Relaxed surfaces of ZrGe (Cmcm)

Miller indices refer to the conventional cell with roughly a = 3.9 Å, b = 10.2 Å, c = 3.8 Å. A slab's termination, or an adsorbate's site, needn't be the most stable one. Unless it was free, the lattice is the bulk crystal's, which may come from another functional.

A (010) slab (6 Ge and 6 Zr atoms), relaxed in r2SCAN:
12
Lattice="3.8259 0 0 0 3.867 0 0 0 28.4359" pbc="T T F"
Ge 0 2.9 7.494
Zr 1.913 0.967 7.978
Zr 0 2.9 10.275
Ge 1.913 0.967 10.73
Ge 1.913 2.9 12.599
Zr 0 0.967 13.098
Zr 1.913 2.9 15.338
Ge 0 0.967 15.837
Ge 0 2.9 17.706
Zr 1.913 0.967 18.161
Zr 0 2.9 20.457
Ge 1.913 0.967 20.942

A (010) slab with Ge2 beyond the crystal's formula (10 Ge and 8 Zr atoms), relaxed in r2SCAN:
18
Lattice="3.867 0 0 0 7.6518 0 0 0 26.9261" pbc="T T F"
Ge 2.9 0 7.634
Ge 0.967 0 9.287
Ge 0.967 3.826 9.278
Zr 2.9 1.977 9.728
Zr 2.9 5.675 9.728
Zr 0.967 0 12.058
Zr 0.967 3.826 12.08
Ge 2.9 1.901 12.496
Ge 2.9 5.751 12.496
Ge 0.967 1.901 14.43
Ge 0.967 5.751 14.43
Zr 2.9 3.826 14.846
Zr 2.9 0 14.868
Zr 0.967 1.977 17.198
Zr 0.967 5.675 17.198
Ge 2.9 0 17.639
Ge 2.9 3.826 17.648
Ge 0.967 0 19.292

A (010) slab with Ge2 beyond the crystal's formula (12 Ge and 10 Zr atoms), relaxed in r2SCAN:
22
Lattice="3.8259 0 0 0 7.734 0 0 0 28.0358" pbc="T T F"
Zr 0 2.909 7.783
Ge 1.913 0.983 8.104
Ge 1.913 4.838 8.099
Ge 1.913 6.774 9.772
Ge 1.913 2.91 9.893
Zr 0 0.968 10.361
Zr 0 4.847 10.37
Zr 1.913 2.899 12.607
Zr 1.913 6.771 12.582
Ge 0 0.962 13.11
Ge 0 4.841 13.113
Ge 0 2.893 14.922
Ge 0 6.772 14.926
Zr 1.913 4.835 15.428
Zr 1.913 0.963 15.454
Zr 0 2.887 17.666
Zr 0 6.766 17.675
Ge 1.913 4.824 18.143
Ge 1.913 0.96 18.263
Ge 1.913 2.896 19.937
Ge 1.913 6.751 19.931
Zr 0 4.825 20.253

A (010) slab with Ge4 beyond the crystal's formula (8 Ge and 4 Zr atoms), relaxed in r2SCAN:
12
Lattice="3.8259 0 0 0 3.867 0 0 0 28.4359" pbc="T T F"
Ge 1.913 2.256 7.802
Ge 0 0.322 7.857
Zr 0 2.256 10.18
Ge 1.913 0.322 10.651
Ge 1.913 2.256 12.54
Zr 0 0.322 13.112
Zr 1.913 2.256 15.324
Ge 0 0.322 15.896
Ge 0 2.256 17.785
Zr 1.913 0.322 18.255
Ge 0 0.322 20.634
Ge 1.913 2.256 20.579
